Relaxed structures from a DFT study of the gas-phase silylation Co(tmeda)Cl2 + SiH4 → Co(tmeda)(SiH3)Cl + HCl; tmeda: tetramethylethylenediamine

They can include metastable forms and fragments. Learned potentials proposed many of the starting structures.

The products' complex (6 C, 2 Cl, 1 Co, 20 H, 2 N and 1 Si atoms, quartet), relaxed in ωB97X-D3(BJ):
32
pbc="F F F"
Co 0.641 0.291 -0.858
C -1.757 1.817 0.094
H -2.455 2.136 0.89
H -1.381 2.699 -0.439
H -2.289 1.192 -0.634
N -0.617 1.082 0.672
C 0.137 1.969 1.576
H 0.488 2.84 1.008
H -0.497 2.309 2.415
H 1.012 1.434 1.969
C -1.066 -0.133 1.383
H -0.252 -0.448 2.051
H -1.942 0.088 2.021
C -1.402 -1.256 0.408
H -1.775 -2.138 0.961
H -2.204 -0.933 -0.27
N -0.233 -1.611 -0.422
C 0.732 -2.432 0.326
H 1.608 -2.625 -0.307
H 0.279 -3.395 0.628
H 1.084 -1.9 1.219
C -0.648 -2.317 -1.644
H -1.322 -1.678 -2.228
H 0.239 -2.522 -2.259
H -1.149 -3.272 -1.4
Cl 0.872 3.946 -1.686
Cl -0.186 0.907 -2.865
Si 2.956 0.3 -0.234
H 3.799 -0.744 -0.909
H 3.109 -0.039 1.231
H 3.715 1.579 -0.388
H 0.502 2.854 -2.307
